Relaxed crystal structures

Mn3(BO3)2 (R-3), relaxed in r2SCAN+U:
{"group": "R-3", "cell": {"a": 4.896, "c": 16.398}, "sites": [["Mn", "3a", 0, 0, 0], ["Mn", "6c", 0, 0, 0.1908], ["B", "6c", 0, 0, 0.4183], ["O", "18f", 0.3004, 0.3691, 0.0869]]}

Mn3(BO3)2 (R32), relaxed in r2SCAN+U:
{"group": "R32", "cell": {"a": 4.837, "c": 16.97}, "sites": [["Mn", "3a", 0, 0, 0], ["Mn", "6c", 0, 0, 0.1893], ["B", "6c", 0, 0, 0.4182], ["O", "18f", 0.2984, 0.3652, 0.0867]]}
